Relaxed structures: LuTeH

Superlattices of LuTeH and LuSeH were built with (0001) interfaces. Each has n planes of Te and then n of Se, and n was varied. Indices refer to the conventional cell of the ordered crystal (P-6m2). Each stands free: its atoms and lattice relaxed, so the two kinds of layer share one in-plane lattice. The two pure crystals are given unstrained, in the same structure.

LuTeH (P-6m2), relaxed in LDA (GPAW):
{"group": "P-6m2", "cell": {"a": 3.818, "c": 4.028}, "sites": [["H", "1a", 0, 0, 0], ["Lu", "1e", "2/3", "1/3", 0], ["Te", "1d", "1/3", "2/3", 0.5]]}

LuTeH (P-6m2), relaxed in r2SCAN+D4 (our DFT code):
{"group": "P-6m2", "cell": {"a": 3.897, "c": 4.134}, "sites": [["H", "1a", 0, 0, 0], ["Lu", "1e", "2/3", "1/3", 0], ["Te", "1d", "1/3", "2/3", 0.5]]}

LuTeH (P-6m2), relaxed in TM (VASP):
{"group": "P-6m2", "cell": {"a": 3.869, "c": 4.11}, "sites": [["H", "1a", 0, 0, 0], ["Lu", "1e", "2/3", "1/3", 0], ["Te", "1d", "1/3", "2/3", 0.5]]}

Lu2TeSeH2 (P-6m2), 1 + 1 superlattice, relaxed in PBEsol (our DFT code):
{"group": "P-6m2", "cell": {"a": 3.776, "c": 7.874}, "sites": [["H", "2h", "1/3", "2/3", 0.241], ["Lu", "2i", "2/3", "1/3", 0.2366], ["Se", "1a", 0, 0, 0], ["Te", "1b", 0, 0, 0.5]]}

Lu2TeSeH2 (P-6m2), 1 + 1 superlattice, relaxed in LDA (GPAW):
{"group": "P-6m2", "cell": {"a": 3.736, "c": 7.778}, "sites": [["H", "2h", "1/3", "2/3", 0.2413], ["Lu", "2i", "2/3", "1/3", 0.2367], ["Se", "1a", 0, 0, 0], ["Te", "1b", 0, 0, 0.5]]}

Lu2TeSeH2 (P-6m2), 1 + 1 superlattice, relaxed in r2SCAN+D4 (our DFT code):
{"group": "P-6m2", "cell": {"a": 3.806, "c": 7.978}, "sites": [["H", "2h", "1/3", "2/3", 0.2406], ["Lu", "2i", "2/3", "1/3", 0.2367], ["Se", "1a", 0, 0, 0], ["Te", "1b", 0, 0, 0.5]]}

Lu2TeSeH2 (P-6m2), 1 + 1 superlattice, relaxed in TM (VASP):
{"group": "P-6m2", "cell": {"a": 3.789, "c": 7.913}, "sites": [["H", "2h", "1/3", "2/3", 0.2404], ["Lu", "2i", "2/3", "1/3", 0.2351], ["Se", "1a", 0, 0, 0], ["Te", "1b", 0, 0, 0.5]]}

Lu2TeSeH2 (P-6m2), 2 + 2 superlattice, relaxed in r2SCAN (our DFT code):
{"group": "P-6m2", "cell": {"a": 3.822, "c": 16.002}, "sites": [["H", "1c", "1/3", "2/3", 0], ["H", "1d", "1/3", "2/3", 0.5], ["H", "2h", "1/3", "2/3", 0.2391], ["Lu", "1e", "2/3", "1/3", 0], ["Lu", "1f", "2/3", "1/3", 0.5], ["Lu", "2i", "2/3", "1/3", 0.2373], ["Se", "2g", 0, 0, 0.1189], ["Te", "2g", 0, 0, 0.3689]]}

Lu2TeSeH2 (P-6m2), 2 + 2 superlattice, relaxed in PBEsol (our DFT code):
{"group": "P-6m2", "cell": {"a": 3.776, "c": 15.747}, "sites": [["H", "1c", "1/3", "2/3", 0], ["H", "1d", "1/3", "2/3", 0.5], ["H", "2h", "1/3", "2/3", 0.2396], ["Lu", "1e", "2/3", "1/3", 0], ["Lu", "1f", "2/3", "1/3", 0.5], ["Lu", "2i", "2/3", "1/3", 0.2372], ["Se", "2g", 0, 0, 0.1189], ["Te", "2g", 0, 0, 0.3689]]}

Lu2TeSeH2 (P-6m2), 2 + 2 superlattice, relaxed in LDA (GPAW):
{"group": "P-6m2", "cell": {"a": 3.736, "c": 15.554}, "sites": [["H", "1c", "1/3", "2/3", 0], ["H", "1d", "1/3", "2/3", 0.5], ["H", "2h", "1/3", "2/3", 0.2398], ["Lu", "1e", "2/3", "1/3", 0], ["Lu", "1f", "2/3", "1/3", 0.5], ["Lu", "2i", "2/3", "1/3", 0.2373], ["Se", "2g", 0, 0, 0.119], ["Te", "2g", 0, 0, 0.369]]}

Lu2TeSeH2 (P-6m2), 2 + 2 superlattice, relaxed in TM (VASP):
{"group": "P-6m2", "cell": {"a": 3.796, "c": 15.814}, "sites": [["H", "1c", "1/3", "2/3", 0], ["H", "1d", "1/3", "2/3", 0.5], ["H", "2h", "1/3", "2/3", 0.2362], ["Lu", "1e", "2/3", "1/3", 0], ["Lu", "1f", "2/3", "1/3", 0.5], ["Lu", "2i", "2/3", "1/3", 0.2336], ["Se", "2g", 0, 0, 0.1173], ["Te", "2g", 0, 0, 0.3671]]}

LuSeH (P-6m2), relaxed in r2SCAN (our DFT code):
{"group": "P-6m2", "cell": {"a": 3.738, "c": 3.836}, "sites": [["H", "1a", 0, 0, 0], ["Lu", "1e", "2/3", "1/3", 0], ["Se", "1d", "1/3", "2/3", 0.5]]}

LuSeH (P-6m2), relaxed in LDA (GPAW):
{"group": "P-6m2", "cell": {"a": 3.662, "c": 3.732}, "sites": [["H", "1a", 0, 0, 0], ["Lu", "1e", "2/3", "1/3", 0], ["Se", "1d", "1/3", "2/3", 0.5]]}

LuSeH (P-6m2), relaxed in r2SCAN+D4 (our DFT code):
{"group": "P-6m2", "cell": {"a": 3.724, "c": 3.825}, "sites": [["H", "1a", 0, 0, 0], ["Lu", "1e", "2/3", "1/3", 0], ["Se", "1d", "1/3", "2/3", 0.5]]}
